Relaxed structures from a DFT study of these cases:
- a regular Si-Si bond with added H near the interface of nitrided SiO2 on Si(001)
- a regular Si-Si bond near the interface of nitrided SiO2 on Si(001)

They can include metastable forms and reference structures, such as a clean host or a free molecule. Learned potentials proposed many of the starting structures, and made any amorphous part.

A periodic cell (H6N9O79Si169, net moment 1 μB), relaxed in r2SCAN:
263
Lattice="12.1738 0 0 0 12.1738 0 0.1774 0.0424 29.7856" pbc="T T T"
O 0.755 5.769 0.127
O 4.87 9.852 0.165
O 7.221 2.592 0.3
Si 10.703 11.72 0.331
Si 1.619 0.288 0.365
Si 8.771 3.047 0.553
O 1.295 3.411 0.642
Si 4.042 5.381 0.551
Si 10.771 7.877 0.592
Si 6.369 10.365 0.607
Si 5.789 1.913 0.664
Si 8.49 6.997 0.728
Si 3.423 9.282 0.716
Si 0.081 6.339 1.554
Si 9.799 1.258 1.732
Si 1.419 2.208 1.746
Si 10.948 9.873 1.805
Si 4.863 3.662 1.903
Si 8.614 4.964 1.88
Si 3.764 7.294 1.866
Si 7.356 8.648 1.907
Si 6.117 0.036 2
Si 2.426 10.937 1.965
Si 11.649 1.841 3.098
Si 10.561 5.441 3.083
Si 1.847 6.759 3.115
Si 8.038 0.617 3.22
Si 3.087 2.968 3.249
Si 6.747 4.321 3.201
Si 5.562 7.92 3.24
Si 9.175 9.289 3.249
Si 0.6 10.298 3.24
Si 4.253 11.64 3.295
Si 9.859 7.325 4.442
Si 0.04 0.021 4.523
Si 7.392 2.472 4.541
Si 11.056 3.65 4.514
Si 2.439 4.889 4.476
Si 6.15 6.107 4.596
Si 1.257 8.505 4.584
Si 4.904 9.76 4.57
Si 3.716 1.244 4.684
Si 8.589 11.034 4.67
Si 1.847 0.607 5.935
Si 9.224 3.08 5.903
Si 0.663 4.29 5.891
Si 4.276 5.488 5.879
Si 8.026 6.725 5.864
Si 11.604 7.912 5.914
Si 3.091 9.133 5.927
Si 6.73 10.381 5.943
Si 5.584 1.862 5.953
Si 10.446 11.619 5.974
Si 1.291 2.477 7.236
Si 6.15 0.025 7.31
Si 9.827 1.274 7.308
Si 4.928 3.694 7.277
Si 8.6 4.914 7.259
Si 0.049 6.1 7.279
Si 3.693 7.299 7.277
Si 7.375 8.532 7.258
Si 11.02 9.743 7.284
Si 2.477 10.954 7.288
Si 7.995 0.634 8.647
Si 3.097 3.066 8.627
Si 6.757 4.317 8.623
Si 10.395 5.537 8.641
Si 5.536 7.912 8.62
Si 9.18 9.154 8.639
Si 4.305 11.578 8.644
Si 11.739 1.905 8.746
Si 1.874 6.698 8.651
Si 0.672 10.307 8.652
H 0.817 2.301 9.72
Si 3.664 1.225 9.984
Si 7.352 2.468 9.966
Si 10.983 3.751 10.028
Si 2.493 4.886 10.02
Si 6.144 6.12 10.024
Si 9.78 7.344 10.027
Si 1.261 8.497 10.043
Si 4.896 9.73 9.989
Si 8.566 10.967 10.003
Si 12.226 12.118 10.002
Si 5.51 1.849 11.295
Si 9.164 3.095 11.334
Si 6.721 10.342 11.335
Si 10.402 11.554 11.35
Si 1.858 0.581 11.369
Si 0.66 4.295 11.385
Si 4.315 5.534 11.402
Si 7.964 6.72 11.402
Si 11.596 7.93 11.413
Si 3.083 9.121 11.398
Si 9.834 1.261 12.624
Si 6.074 12.183 12.634
Si 1.295 2.437 12.704
Si 4.977 3.672 12.68
Si 8.576 4.876 12.756
Si 12.218 6.099 12.769
Si 3.706 7.351 12.83
Si 7.335 8.552 12.751
Si 10.992 9.771 12.775
Si 2.426 10.931 12.761
Si 7.953 0.661 13.853
Si 11.642 1.815 14.046
Si 3.174 3.052 14.012
Si 4.269 11.553 14.047
Si 6.759 4.25 14.118
Si 10.412 5.418 14.131
Si 9.152 9.179 14.109
Si 1.825 6.737 14.157
Si 5.562 7.976 14.202
Si 0.61 10.354 14.202
Si 8.52 11.134 15.31
Si 3.749 1.228 15.381
Si 7.404 2.359 15.363
Si 2.518 4.838 15.369
Si 9.783 7.285 15.384
Si 12.182 0.05 15.534
Si 11.038 3.568 15.496
Si 6.157 6.046 15.504
Si 1.177 8.525 15.607
Si 4.958 9.881 15.561
Si 5.748 1.285 16.628
Si 1.861 0.918 16.743
Si 9.36 2.414 16.677
Si 0.876 3.868 16.714
Si 4.164 5.817 16.733
Si 7.926 6.97 16.731
Si 6.613 11.226 16.704
Si 10.109 12.177 16.698
Si 3.183 8.89 16.813
Si 11.375 8.069 16.891
O 3.7 7.355 17.038
O 7.25 8.489 17.019
H 10.787 9.437 16.95
O 1.387 2.405 17.287
H 5.575 1.848 17.993
O 0.724 4.89 17.975
O 2.332 12.153 18.009
O 9.015 3.216 18.112
O 4.227 5.164 18.232
N 9.957 11.342 18.248
O 0.415 10.481 18.384
N 7.18 10.803 18.366
Si 7.04 9.098 18.524
N 3.007 9.488 18.456
Si 1.954 10.798 18.823
Si 8.409 6.684 19.026
O 5.567 8.719 19.034
Si 8.471 11.663 19.106
Si 11.192 7.466 19.244
Si 11.198 10.581 19.211
O 8.192 1.092 19.299
O 8.136 8.279 19.418
Si 8.378 2.695 19.514
Si 0.84 5.223 19.551
O 7.141 5.842 19.556
Si 4.071 8.738 19.618
Si 3.807 5.591 19.747
N 9.948 6.204 19.679
O 0.428 6.792 19.736
O 6.903 3.286 19.892
O 3.707 7.194 19.961
O 2.339 4.978 20.094
N 10.97 9.02 20.053
O 11.882 4.342 20.303
O 1.963 11.037 20.421
O 11.337 11.706 20.395
Si 6.544 4.729 20.553
O 8.76 11.146 20.622
Si 10.362 4.797 20.707
O 4.946 4.923 20.691
N 9.393 3.296 20.8
O 4.051 9.629 20.979
Si 10.088 11.672 21.431
Si 2.92 10.584 21.644
Si 10.744 9.013 21.791
O 7.34 4.985 21.946
O 9.823 0.894 22.102
O 9.437 8.182 22.248
Si 9.309 2.4 22.315
O 10.479 5.341 22.252
O 3.477 11.952 22.296
O 10.491 10.493 22.434
O 12.05 8.469 22.585
O 2.172 9.717 22.77
O 7.844 2.243 23.035
O 5.846 0.512 23.081
O 10.38 3.008 23.345
Si 7.049 5.644 23.393
Si 10.987 4.489 23.538
O 5.451 5.532 23.477
O 7.437 7.21 23.542
Si 4.308 0.325 23.555
O 0.422 4.441 23.608
Si 0.954 9.105 23.616
Si 8.748 8.159 23.725
Si 6.988 1.229 23.986
O 2.897 5.239 24.002
O 3.854 1.778 24.15
O 8.396 9.644 24.302
O 7.791 4.778 24.544
O 7.923 0.072 24.567
Si 4.37 5.432 24.641
O 1.437 7.909 24.588
O 0.37 10.267 24.564
Si 1.573 4.64 24.714
H 9.663 7.522 24.665
O 4.155 11.402 24.737
O 10.375 5.036 24.926
O 10.293 11.449 25.085
O 6.186 1.956 25.237
Si 8.738 10.992 25.15
Si 4.629 2.46 25.435
O 1.878 3.293 25.546
O 4.661 4.082 25.492
O 4.506 6.79 25.508
Si 8.975 4.636 25.648
Si 11.666 10.915 25.739
O 1.099 5.652 25.86
O 5.359 9.39 25.885
Si 0.899 7.226 25.954
Si 4.357 10.654 26.139
O 11.502 7.443 26.216
O 9.051 3.134 26.25
Si 5.26 7.864 26.462
O 0.361 12.051 26.486
O 2.976 10.005 26.707
O 8.366 10.758 26.705
O 6.738 7.355 26.79
N 3.773 2.042 26.894
O 8.711 5.643 26.864
O 11.259 9.881 26.906
Si 2.29 2.932 27.072
O 1.695 7.78 27.232
O 9.214 8.192 27.244
O 4.856 11.745 27.246
Si 10.812 8.4 27.315
O 10.8 1.484 27.471
Si 8.144 7.008 27.484
Si 9.396 2.261 27.58
O 1.154 2.022 27.735
Si 2.865 8.743 27.73
Si 12.246 0.842 27.759
N 8.234 1.044 27.848
H 7.268 1.34 27.774
O 4.296 7.964 27.765
Si 4.211 0.844 28.044
O 2.344 4.244 28.047
Si 8.445 11.545 28.118
O 9.543 3.308 28.829
O 11.343 8.083 28.794
O 9.866 11.328 28.894
O 2.949 0.409 28.965
O 5.347 1.478 29.008
O 7.3 10.847 29.022
O 7.927 6.807 29.059
H 5.126 5.621 29.174
O 2.56 9.197 29.237
N 0.216 0.105 29.342
Si 2.099 4.699 29.603

A periodic cell (H6N9O79Si169, net moment 1 μB), relaxed in r2SCAN:
263
Lattice="12.1738 0 0 0 12.1738 0 0.1774 0.0424 29.7856" pbc="T T T"
O 0.73 5.776 0.118
O 4.858 9.869 0.159
O 7.211 2.602 0.3
Si 10.694 11.728 0.333
Si 1.61 0.299 0.366
Si 4.019 5.399 0.535
Si 8.76 3.056 0.553
O 1.281 3.422 0.637
Si 10.758 7.893 0.594
Si 6.356 10.377 0.608
Si 5.777 1.923 0.659
Si 8.479 7.01 0.726
Si 3.413 9.299 0.713
Si 0.067 6.352 1.547
Si 9.785 1.267 1.731
Si 1.405 2.22 1.742
Si 10.937 9.886 1.811
Si 4.838 3.678 1.882
Si 8.602 4.977 1.876
Si 3.755 7.311 1.857
Si 7.342 8.658 1.906
Si 6.099 0.048 2
Si 2.415 10.95 1.966
Si 11.636 1.855 3.094
Si 10.551 5.456 3.081
Si 1.837 6.784 3.099
Si 8.02 0.629 3.216
Si 3.072 2.983 3.244
Si 6.715 4.345 3.172
Si 5.547 7.932 3.239
Si 9.16 9.299 3.248
Si 0.591 10.316 3.245
Si 4.235 11.655 3.3
Si 9.851 7.338 4.446
Si 0.028 0.041 4.526
Si 7.346 2.499 4.503
Si 11.045 3.665 4.51
Si 2.432 4.918 4.453
Si 6.139 6.117 4.593
Si 1.248 8.52 4.582
Si 4.892 9.772 4.57
Si 3.69 1.259 4.689
Si 8.575 11.042 4.665
Si 9.169 3.115 5.849
Si 5.565 1.871 5.947
Si 0.664 4.323 5.871
Si 4.263 5.497 5.875
Si 8.015 6.736 5.865
Si 11.599 7.931 5.918
Si 3.082 9.14 5.929
Si 6.719 10.391 5.941
Si 1.824 0.626 5.956
Si 10.432 11.627 5.964
Si 9.736 1.304 7.223
Si 1.288 2.53 7.231
Si 6.136 0.033 7.309
Si 4.907 3.698 7.275
Si 8.589 4.925 7.259
Si 0.042 6.114 7.276
Si 3.689 7.304 7.278
Si 7.367 8.545 7.256
Si 11.012 9.762 7.29
Si 2.472 10.963 7.292
Si 11.494 2.229 8.407
Si 7.976 0.645 8.645
Si 6.743 4.324 8.62
Si 10.385 5.574 8.643
Si 5.535 7.913 8.62
Si 9.17 9.174 8.637
Si 4.304 11.569 8.646
Si 3.093 3.057 8.653
Si 1.88 6.67 8.651
Si 0.7 10.238 8.652
H 11.916 0.928 9.304
Si 3.686 1.217 9.989
Si 7.357 2.48 9.963
Si 10.995 3.8 10.022
Si 2.515 4.878 10.032
Si 6.148 6.125 10.026
Si 9.771 7.373 10.027
Si 4.905 9.725 9.995
Si 8.573 10.983 9.998
Si 1.278 8.453 10.051
Si 0.173 11.84 10.227
Si 5.527 1.845 11.302
Si 9.186 3.086 11.323
Si 6.736 10.338 11.339
Si 1.932 0.572 11.431
Si 0.686 4.276 11.384
Si 4.33 5.531 11.412
Si 7.97 6.718 11.404
Si 11.598 7.919 11.417
Si 3.094 9.109 11.403
Si 10.389 11.508 11.405
Si 9.851 1.256 12.623
Si 6.088 12.174 12.641
Si 1.306 2.43 12.721
Si 4.986 3.666 12.685
Si 8.586 4.864 12.749
Si 12.217 6.079 12.762
Si 3.716 7.343 12.84
Si 7.342 8.544 12.759
Si 10.985 9.733 12.813
Si 2.455 10.906 12.792
Si 7.97 0.649 13.856
Si 3.189 3.043 14.023
Si 11.653 1.799 14.053
Si 6.773 4.238 14.119
Si 10.418 5.398 14.131
Si 9.148 9.145 14.142
Si 4.298 11.535 14.07
Si 1.828 6.721 14.154
Si 5.572 7.964 14.212
Si 0.617 10.339 14.214
Si 8.529 11.12 15.317
Si 3.761 1.217 15.389
Si 7.415 2.346 15.365
Si 2.524 4.828 15.376
Si 9.786 7.252 15.403
Si 12.192 0.036 15.544
Si 11.047 3.552 15.5
Si 6.166 6.03 15.509
Si 1.186 8.507 15.612
Si 4.978 9.865 15.58
Si 5.759 1.276 16.634
Si 1.872 0.906 16.749
Si 9.368 2.399 16.681
Si 0.883 3.855 16.72
Si 4.173 5.803 16.737
Si 7.93 6.947 16.747
Si 6.624 11.218 16.715
Si 10.117 12.166 16.704
Si 3.194 8.875 16.818
Si 11.381 8.053 16.896
H 10.792 9.421 16.947
O 3.713 7.341 17.043
O 7.264 8.473 17.028
O 1.396 2.393 17.293
H 5.59 1.846 17.997
O 0.726 4.876 17.98
O 2.342 12.139 18.014
O 9.024 3.204 18.115
O 4.235 5.149 18.236
N 9.967 11.332 18.254
O 0.422 10.469 18.385
N 7.193 10.791 18.374
Si 7.05 9.087 18.531
N 3.013 9.473 18.46
Si 1.961 10.783 18.826
Si 8.412 6.674 19.04
O 5.575 8.71 19.038
Si 8.482 11.653 19.113
Si 11.199 7.457 19.25
Si 11.207 10.572 19.216
O 8.201 1.082 19.302
O 8.144 8.27 19.43
Si 8.386 2.685 19.517
Si 0.845 5.212 19.557
O 7.145 5.836 19.576
Si 4.079 8.725 19.623
N 9.955 6.195 19.684
O 0.435 6.781 19.74
Si 3.814 5.577 19.751
O 6.91 3.276 19.893
O 3.718 7.181 19.965
O 2.345 4.966 20.096
N 10.979 9.011 20.058
O 11.887 4.333 20.312
O 1.966 11.02 20.423
O 11.348 11.698 20.399
Si 6.547 4.714 20.563
O 8.771 11.139 20.629
Si 10.367 4.789 20.712
O 4.948 4.905 20.696
N 9.398 3.288 20.804
O 4.058 9.618 20.983
Si 10.099 11.666 21.436
Si 2.925 10.573 21.647
Si 10.751 9.006 21.795
O 7.337 4.966 21.959
O 9.833 0.889 22.107
Si 9.313 2.392 22.319
O 10.475 5.337 22.255
O 9.443 8.179 22.252
O 3.477 11.946 22.293
O 10.502 10.487 22.439
O 12.056 8.461 22.59
O 2.18 9.707 22.776
O 7.847 2.234 23.035
O 5.843 0.511 23.078
O 10.379 3.005 23.352
Si 7.044 5.641 23.398
Si 10.982 4.487 23.544
O 5.445 5.543 23.478
O 7.441 7.206 23.539
Si 4.304 0.324 23.552
O 0.416 4.444 23.61
Si 0.957 9.104 23.621
Si 8.75 8.156 23.727
Si 6.984 1.226 23.986
O 2.892 5.242 24.001
O 3.85 1.778 24.146
O 8.396 9.641 24.304
O 7.914 0.067 24.569
O 7.78 4.777 24.554
Si 4.364 5.435 24.641
O 1.435 7.912 24.601
O 0.37 10.274 24.558
Si 1.569 4.642 24.714
H 9.663 7.52 24.67
O 4.151 11.402 24.736
O 10.366 5.037 24.929
O 10.288 11.452 25.08
O 6.18 1.956 25.234
Si 8.735 10.99 25.152
Si 4.623 2.46 25.431
O 1.874 3.292 25.541
O 4.657 4.083 25.487
O 4.495 6.791 25.514
Si 8.967 4.636 25.653
Si 11.662 10.918 25.733
O 1.096 5.651 25.863
O 5.352 9.391 25.884
Si 0.895 7.224 25.963
Si 4.349 10.654 26.137
O 11.497 7.436 26.226
O 9.045 3.134 26.252
Si 5.252 7.867 26.463
O 0.354 12.053 26.485
O 2.966 10.003 26.7
O 8.365 10.76 26.707
O 6.731 7.356 26.786
N 3.767 2.045 26.892
O 8.705 5.643 26.869
O 11.254 9.88 26.895
Si 2.283 2.933 27.069
O 1.691 7.776 27.242
O 9.207 8.194 27.242
O 4.844 11.745 27.247
Si 10.804 8.403 27.314
O 10.792 1.484 27.471
Si 8.136 7.011 27.484
Si 9.389 2.262 27.583
O 1.147 2.023 27.731
Si 2.857 8.747 27.731
Si 12.239 0.844 27.758
H 7.261 1.343 27.784
O 4.291 7.971 27.768
N 8.227 1.046 27.851
Si 4.204 0.847 28.042
O 2.33 4.247 28.042
Si 8.441 11.548 28.12
O 9.536 3.312 28.829
O 11.334 8.102 28.797
O 9.862 11.329 28.895
O 2.942 0.419 28.968
O 5.346 1.479 29.001
O 7.294 10.854 29.025
O 7.914 6.816 29.059
H 5.103 5.632 29.159
O 2.55 9.212 29.234
N 0.208 0.111 29.342
Si 2.079 4.71 29.594

A periodic cell (H6N9O79Si169, charge +1), relaxed in r2SCAN:
263
Lattice="12.1738 0 0 0 12.1738 0 0.1774 0.0424 29.7856" pbc="T T T"
O 0.74 5.77 0.122
O 4.856 9.842 0.164
O 7.209 2.589 0.305
Si 10.693 11.716 0.322
Si 1.607 0.285 0.355
Si 8.759 3.043 0.544
Si 4.025 5.382 0.536
O 1.278 3.416 0.641
Si 10.759 7.875 0.584
Si 6.355 10.36 0.598
Si 5.775 1.91 0.654
Si 8.479 6.992 0.717
Si 3.408 9.275 0.711
Si 0.069 6.338 1.546
Si 9.786 1.254 1.723
Si 1.405 2.206 1.734
Si 10.936 9.87 1.799
Si 4.844 3.663 1.885
Si 8.604 4.959 1.872
Si 3.75 7.286 1.863
Si 7.341 8.639 1.894
Si 6.097 0.032 1.99
Si 2.412 10.934 1.957
Si 11.636 1.838 3.088
Si 10.553 5.433 3.075
Si 1.834 6.751 3.112
Si 8.018 0.613 3.203
Si 3.072 2.968 3.238
Si 6.725 4.323 3.178
Si 5.55 7.913 3.233
Si 9.158 9.278 3.233
Si 0.589 10.296 3.234
Si 4.235 11.636 3.288
Si 9.845 7.316 4.427
Si 0.027 0.021 4.513
Si 7.359 2.474 4.51
Si 11.049 3.644 4.51
Si 2.424 4.88 4.475
Si 6.14 6.1 4.59
Si 1.247 8.502 4.576
Si 4.892 9.756 4.558
Si 8.566 11.021 4.643
Si 3.696 1.244 4.673
Si 1.829 0.617 5.933
Si 5.564 1.859 5.938
Si 9.183 3.09 5.859
Si 0.656 4.276 5.903
Si 4.262 5.485 5.872
Si 8.019 6.717 5.857
Si 11.593 7.898 5.896
Si 3.084 9.128 5.918
Si 6.716 10.374 5.93
Si 10.419 11.606 5.938
Si 9.757 1.268 7.238
Si 7.365 8.526 7.244
Si 6.129 0.02 7.293
Si 1.263 2.461 7.276
Si 4.912 3.688 7.269
Si 8.594 4.906 7.255
Si 12.215 6.096 7.274
Si 3.689 7.298 7.271
Si 10.991 9.73 7.252
Si 2.473 10.963 7.267
Si 7.966 0.627 8.629
Si 11.565 1.913 8.587
Si 3.084 3.081 8.643
Si 6.747 4.315 8.617
Si 10.404 5.51 8.644
Si 1.868 6.705 8.643
Si 5.534 7.906 8.612
Si 9.171 9.136 8.629
Si 0.671 10.273 8.603
Si 4.298 11.565 8.636
Si 11.928 12.084 9.745
Si 3.758 1.256 9.964
Si 7.386 2.478 9.954
Si 11.029 3.706 10.014
Si 2.515 4.909 10.028
Si 6.152 6.122 10.021
Si 9.781 7.327 10.018
Si 1.253 8.499 10.047
Si 4.897 9.724 9.983
Si 8.53 10.951 9.981
H 0.89 0.458 10.709
Si 5.572 1.87 11.313
Si 9.196 3.102 11.327
Si 6.71 10.334 11.34
Si 0.694 4.293 11.377
Si 4.333 5.547 11.41
Si 7.971 6.72 11.402
Si 11.592 7.919 11.408
Si 3.09 9.116 11.387
Si 10.344 11.54 11.36
Si 2.179 0.702 11.599
Si 9.847 1.273 12.624
Si 6.1 12.185 12.64
Si 5.001 3.689 12.691
Si 1.332 2.513 12.792
Si 8.594 4.878 12.753
Si 12.222 6.09 12.765
Si 3.716 7.358 12.838
Si 7.343 8.55 12.754
Si 11.002 9.762 12.768
Si 2.457 10.89 12.807
Si 7.975 0.662 13.866
Si 11.655 1.808 14.059
Si 3.229 3.088 14.07
Si 6.784 4.258 14.126
Si 10.421 5.418 14.134
Si 9.161 9.181 14.111
Si 4.306 11.564 14.071
Si 1.832 6.738 14.154
Si 5.574 7.981 14.211
Si 0.604 10.358 14.217
Si 8.537 11.133 15.319
Si 3.77 1.235 15.408
Si 7.418 2.362 15.37
Si 2.531 4.865 15.4
Si 9.796 7.289 15.387
Si 11.047 3.569 15.501
Si 6.174 6.051 15.512
Si 12.193 0.053 15.553
Si 1.185 8.523 15.612
Si 4.979 9.883 15.579
Si 5.771 1.287 16.646
Si 9.371 2.414 16.689
Si 0.884 3.874 16.725
Si 7.94 6.978 16.741
Si 6.632 11.229 16.717
Si 10.117 12.179 16.712
Si 1.875 0.921 16.76
Si 4.184 5.832 16.75
Si 3.193 8.901 16.823
Si 11.383 8.073 16.899
H 10.797 9.442 16.939
O 3.724 7.372 17.037
O 7.261 8.495 17.023
O 1.397 2.41 17.289
H 5.597 1.857 18.008
O 0.72 4.893 17.981
O 2.339 12.155 18.021
O 9.025 3.219 18.116
O 4.24 5.174 18.241
N 9.964 11.342 18.254
O 0.417 10.486 18.383
N 7.191 10.804 18.373
Si 7.045 9.1 18.534
N 3.01 9.492 18.46
Si 1.955 10.799 18.835
Si 8.415 6.686 19.038
O 5.568 8.724 19.03
Si 8.479 11.667 19.117
Si 11.205 10.583 19.222
O 8.199 1.096 19.292
Si 11.197 7.468 19.256
O 8.139 8.28 19.426
Si 8.384 2.699 19.52
O 7.145 5.84 19.55
Si 0.843 5.226 19.561
Si 4.076 8.743 19.627
N 9.955 6.206 19.682
O 0.435 6.796 19.738
Si 3.813 5.595 19.759
O 6.907 3.288 19.888
O 3.71 7.199 19.965
O 2.345 4.979 20.093
N 10.974 9.022 20.057
O 11.885 4.345 20.31
O 1.958 11.03 20.429
O 11.342 11.71 20.4
Si 6.549 4.73 20.556
O 8.768 11.15 20.629
Si 10.365 4.797 20.716
O 4.952 4.925 20.697
N 9.396 3.298 20.804
O 4.057 9.637 20.981
Si 10.096 11.676 21.441
Si 2.92 10.585 21.654
Si 10.746 9.013 21.799
O 7.346 4.99 21.944
O 9.827 0.899 22.106
O 9.436 8.184 22.248
Si 9.306 2.402 22.323
O 10.478 5.346 22.256
O 3.471 11.957 22.296
O 10.499 10.494 22.439
O 12.054 8.465 22.583
O 2.178 9.709 22.775
O 7.838 2.242 23.031
O 5.842 0.51 23.083
O 10.374 3.014 23.352
Si 7.048 5.645 23.393
Si 10.986 4.492 23.544
O 5.451 5.524 23.475
O 7.432 7.212 23.538
Si 4.302 0.329 23.556
O 0.42 4.442 23.602
Si 0.956 9.1 23.619
Si 8.741 8.161 23.724
Si 6.983 1.23 23.987
O 2.896 5.234 23.998
O 3.851 1.784 24.148
O 8.388 9.648 24.295
O 7.794 4.778 24.54
O 7.923 0.077 24.567
Si 4.367 5.43 24.638
O 1.436 7.902 24.59
O 0.368 10.263 24.562
Si 1.57 4.637 24.709
H 9.656 7.526 24.666
O 4.143 11.405 24.737
O 10.376 5.039 24.932
Si 8.732 10.992 25.147
O 10.288 11.445 25.083
O 6.182 1.958 25.237
Si 4.625 2.462 25.434
O 1.869 3.286 25.54
O 4.656 4.084 25.497
O 4.502 6.791 25.501
Si 8.973 4.635 25.647
Si 11.662 10.911 25.735
O 1.095 5.645 25.858
O 5.35 9.39 25.879
Si 0.894 7.218 25.953
Si 4.347 10.651 26.134
O 9.047 3.132 26.245
O 11.496 7.439 26.214
Si 5.254 7.864 26.455
O 0.356 12.049 26.482
O 2.966 10.002 26.705
O 8.358 10.755 26.701
O 6.733 7.357 26.784
N 3.764 2.04 26.891
O 8.704 5.639 26.864
O 11.255 9.879 26.905
Si 2.281 2.926 27.065
O 1.689 7.771 27.233
O 9.209 8.189 27.248
O 4.847 11.74 27.246
Si 10.807 8.398 27.31
O 10.79 1.478 27.472
Si 8.136 7.006 27.478
Si 9.387 2.257 27.573
O 1.147 2.017 27.736
Si 2.857 8.738 27.724
Si 12.238 0.839 27.751
N 8.223 1.042 27.845
H 7.259 1.335 27.75
O 4.291 7.963 27.761
Si 4.202 0.84 28.036
O 2.33 4.24 28.041
Si 8.434 11.542 28.112
O 9.532 3.304 28.824
O 11.34 8.083 28.791
O 9.852 11.322 28.894
O 2.942 0.405 28.965
O 5.338 1.474 29.001
O 7.288 10.845 29.018
O 7.914 6.799 29.054
H 5.116 5.624 29.167
O 2.548 9.189 29.234
N 0.205 0.1 29.337
Si 2.083 4.698 29.592
